Relaxed structures: Fm-3m ScN(100) on F-43m InAs(100)

4 cells of ScN(100) on 2 of InAs(100), with [01-1] along [001]; the film is strained by −4.4% and −4.4% in the plane and +2.2% along its normal. The learned potential PET-MAD placed the film on the substrate, for up to three pairs of terminations. DFT then relaxed up to 6 Å on each side of the interface, with the rest of the substrate held and the rest of the film rigid, and the same atoms of each slab alone.

The interface (16 As, 16 In, 40 N and 40 Sc atoms), relaxed in r2SCAN+rVV10:
112
Lattice="4.3047 4.3047 0 -4.3047 4.3047 0 0 0 60.48" pbc="T T F"
In -4.298 4.301 7.699
As -1.806 4.308 7.824
As 1.816 4.307 7.824
In -2.152 2.154 9.423
In 2.153 2.156 9.425
As 0 2.145 10.959
As 0 6.464 10.961
In 0 0 12.469
In 0 4.305 12.469
As -2.152 4.305 13.991
As 2.152 4.305 13.991
In -2.152 2.152 15.513
In 2.152 2.152 15.513
As 0 2.152 17.035
As 0 6.457 17.035
In 0 0 18.557
In 0 4.305 18.557
As -2.152 4.305 20.079
As 2.152 4.305 20.079
In -2.152 2.152 21.601
In 2.152 2.152 21.601
As 0 2.152 23.123
As 0 6.457 23.123
In 0 0 24.645
In 0 4.305 24.645
As -2.142 4.303 26.152
As 2.14 4.303 26.151
In 2.149 2.151 27.67
In 2.148 6.454 27.671
As -0.004 1.82 29.233
As -0.004 6.783 29.233
In -0.007 4.301 29.806
N -0.013 4.3 32.068
Sc -0.012 2.112 32.187
Sc -0.012 6.487 32.187
Sc -2.199 4.3 32.342
Sc 2.174 4.3 32.344
N 2.14 2.147 32.357
N 4.292 4.3 32.381
N 2.14 6.452 32.357
Sc 2.14 2.147 34.547
N -2.153 4.3 34.532
N 2.128 4.3 34.532
Sc 2.14 6.452 34.547
N -0.013 2.159 34.591
Sc -0.013 4.3 34.608
Sc 4.292 4.3 34.574
N -0.013 6.441 34.591
N -0.013 4.3 36.842
Sc -0.013 2.145 36.852
N 2.14 2.147 36.884
Sc -2.168 4.3 36.878
Sc 2.142 4.3 36.878
N 4.292 4.3 36.86
Sc -0.013 6.455 36.852
N 2.14 6.452 36.884
N -0.013 2.147 39.161
Sc 2.14 2.147 39.161
N -2.165 4.3 39.161
Sc -0.013 4.3 39.161
N 2.14 4.3 39.161
Sc 4.292 4.3 39.161
N -0.013 6.452 39.161
Sc 2.14 6.452 39.161
Sc -0.013 2.147 41.463
N 2.14 2.147 41.463
Sc -2.165 4.3 41.463
N -0.013 4.3 41.463
Sc 2.14 4.3 41.463
N 4.292 4.3 41.463
Sc -0.013 6.452 41.463
N 2.14 6.452 41.463
N -0.013 2.147 43.765
Sc 2.14 2.147 43.765
N -2.165 4.3 43.765
Sc -0.013 4.3 43.765
N 2.14 4.3 43.765
Sc 4.292 4.3 43.765
N -0.013 6.452 43.765
Sc 2.14 6.452 43.765
Sc -0.013 2.147 46.067
N 2.14 2.147 46.067
Sc -2.165 4.3 46.067
N -0.013 4.3 46.067
Sc 2.14 4.3 46.067
N 4.292 4.3 46.067
Sc -0.013 6.452 46.067
N 2.14 6.452 46.067
N -0.013 2.147 48.37
Sc 2.14 2.147 48.37
N -2.165 4.3 48.37
Sc -0.013 4.3 48.37
N 2.14 4.3 48.37
Sc 4.292 4.3 48.37
N -0.013 6.452 48.37
Sc 2.14 6.452 48.37
Sc -0.011 2.147 50.626
N 2.14 2.148 50.642
Sc -2.163 4.299 50.626
N -0.012 4.3 50.642
Sc 2.141 4.299 50.626
N 4.293 4.3 50.642
Sc -0.011 6.452 50.626
N 2.14 6.453 50.642
N -0.011 2.148 52.881
Sc 2.14 2.146 52.861
N -2.164 4.3 52.881
Sc -0.012 4.298 52.861
N 2.141 4.3 52.881
Sc 4.293 4.298 52.861
N -0.011 6.452 52.881
Sc 2.14 6.45 52.861

The strained slab of Fm-3m ScN(100) alone (40 N and 40 Sc atoms), relaxed in r2SCAN+rVV10:
80
Lattice="4.3047 4.3047 0 -4.3047 4.3047 0 0 0 33.6" pbc="T T F"
Sc -0.015 2.147 6.489
N 2.137 2.147 6.491
Sc -2.167 4.3 6.489
N -0.015 4.3 6.491
Sc 2.137 4.3 6.489
N 4.29 4.3 6.491
Sc -0.015 6.452 6.489
N 2.137 6.452 6.491
N -0.015 2.147 8.732
Sc 2.137 2.147 8.74
N -2.168 4.3 8.732
Sc -0.015 4.3 8.74
N 2.137 4.3 8.732
Sc 4.289 4.3 8.74
N -0.015 6.452 8.732
Sc 2.137 6.452 8.74
Sc -0.015 2.147 11.035
N 2.137 2.147 11.033
Sc -2.168 4.3 11.035
N -0.016 4.3 11.033
Sc 2.137 4.3 11.036
N 4.289 4.3 11.033
Sc -0.015 6.452 11.035
N 2.137 6.452 11.033
N -0.016 2.147 13.327
Sc 2.137 2.147 13.327
N -2.168 4.3 13.327
Sc -0.016 4.3 13.327
N 2.137 4.3 13.327
Sc 4.289 4.3 13.327
N -0.016 6.452 13.327
Sc 2.137 6.452 13.327
Sc -0.016 2.147 15.629
N 2.137 2.147 15.629
Sc -2.168 4.3 15.629
N -0.016 4.3 15.629
Sc 2.137 4.3 15.629
N 4.289 4.3 15.629
Sc -0.016 6.452 15.629
N 2.137 6.452 15.629
N -0.016 2.147 17.931
Sc 2.137 2.147 17.931
N -2.168 4.3 17.931
Sc -0.016 4.3 17.931
N 2.137 4.3 17.931
Sc 4.289 4.3 17.931
N -0.016 6.452 17.931
Sc 2.137 6.452 17.931
Sc -0.016 2.147 20.233
N 2.137 2.147 20.233
Sc -2.168 4.3 20.233
N -0.016 4.3 20.233
Sc 2.137 4.3 20.233
N 4.289 4.3 20.233
Sc -0.016 6.452 20.233
N 2.137 6.452 20.233
N -0.016 2.147 22.536
Sc 2.137 2.147 22.536
N -2.168 4.3 22.536
Sc -0.016 4.3 22.536
N 2.137 4.3 22.536
Sc 4.289 4.3 22.536
N -0.016 6.452 22.536
Sc 2.137 6.452 22.536
Sc -0.014 2.147 24.793
N 2.137 2.148 24.808
Sc -2.166 4.299 24.793
N -0.015 4.3 24.808
Sc 2.138 4.299 24.793
N 4.29 4.3 24.808
Sc -0.014 6.451 24.793
N 2.137 6.453 24.808
N -0.014 2.147 27.047
Sc 2.137 2.145 27.027
N -2.167 4.3 27.047
Sc -0.015 4.298 27.027
N 2.138 4.3 27.047
Sc 4.29 4.298 27.027
Sc 2.138 6.45 27.027
N -0.014 6.452 27.047

The interface (16 As, 16 In, 40 N and 40 Sc atoms), relaxed in r2SCAN+rVV10:
112
Lattice="4.3047 4.3047 0 -4.3047 4.3047 0 0 0 60.48" pbc="T T F"
As 2.148 4.309 6.826
In 2.151 2.656 8.742
In 2.152 5.948 8.756
As 0.004 2.158 10.196
As -0.005 6.462 10.195
In -4.281 4.311 11.743
In -0.024 4.31 11.743
As -2.152 4.305 13.256
As 2.152 4.305 13.256
In -2.152 2.152 14.777
In 2.152 2.152 14.777
As 0 2.152 16.299
As 0 6.457 16.299
In 0 0 17.821
In 0 4.305 17.821
As -2.152 4.305 19.343
As 2.152 4.305 19.343
In -2.152 2.152 20.865
In 2.152 2.152 20.865
As 0 2.152 22.387
As 0 6.457 22.387
In 0 0 23.909
In 0 4.305 23.909
As -2.152 4.305 25.431
As 2.152 4.305 25.431
In -2.156 2.186 26.961
In -2.156 6.421 26.953
As 0.008 2.23 28.477
As -0.015 6.537 28.476
In 0.517 4.409 29.959
In 3.771 4.41 29.961
As -2.172 3.736 31.19
N -2.178 3.819 33.147
Sc 2.126 5.927 33.069
Sc -2.178 5.991 33.116
N -0.031 1.661 33.215
Sc 0.011 3.807 33.198
N 2.126 3.798 33.219
N -0.022 5.966 33.215
Sc -0.063 8.111 33.197
Sc -0.03 1.657 35.424
N -0.033 3.81 35.409
N -2.179 5.954 35.433
Sc -0.023 5.961 35.424
N 2.126 5.968 35.444
N -0.02 8.115 35.409
Sc -2.179 3.807 35.451
Sc 2.126 3.812 35.451
N -0.026 1.658 37.74
N -2.179 3.81 37.715
Sc -0.027 3.81 37.742
N 2.125 3.809 37.722
Sc -2.179 5.962 37.723
N -0.027 5.963 37.74
Sc 2.126 5.963 37.723
Sc -0.027 8.114 37.742
Sc -0.027 1.657 40.026
Sc -2.179 3.81 40.026
N -0.027 3.81 40.026
Sc 2.125 3.81 40.026
N -2.179 5.962 40.026
Sc -0.027 5.962 40.026
N 2.125 5.962 40.026
N -0.027 8.114 40.026
N -0.027 1.657 42.328
N -2.179 3.81 42.328
Sc -0.027 3.81 42.328
N 2.125 3.81 42.328
Sc -2.179 5.962 42.328
N -0.027 5.962 42.328
Sc 2.125 5.962 42.328
Sc -0.027 8.114 42.328
Sc -0.027 1.657 44.63
Sc -2.179 3.81 44.63
N -0.027 3.81 44.63
Sc 2.125 3.81 44.63
N -2.179 5.962 44.63
Sc -0.027 5.962 44.63
N 2.125 5.962 44.63
N -0.027 8.114 44.63
N -0.027 1.657 46.932
N -2.179 3.81 46.932
Sc -0.027 3.81 46.932
N 2.125 3.81 46.932
Sc -2.179 5.962 46.932
N -0.027 5.962 46.932
Sc 2.125 5.962 46.932
Sc -0.027 8.114 46.932
Sc -0.027 1.657 49.234
Sc -2.179 3.81 49.234
N -0.027 3.81 49.234
Sc 2.125 3.81 49.234
N -2.179 5.962 49.234
Sc -0.027 5.962 49.234
N 2.125 5.962 49.234
N -0.027 8.114 49.234
N -0.026 1.658 51.507
N -2.178 3.81 51.507
Sc -0.025 3.809 51.491
N 2.126 3.81 51.507
Sc -2.178 5.961 51.491
N -0.026 5.963 51.507
Sc 2.127 5.961 51.491
Sc -0.025 8.114 51.491
Sc -0.026 1.655 53.726
Sc -2.178 3.808 53.726
N -0.025 3.81 53.746
Sc 2.126 3.808 53.726
N -2.178 5.962 53.746
Sc -0.026 5.96 53.726
N 2.127 5.962 53.746
N -0.025 8.114 53.746
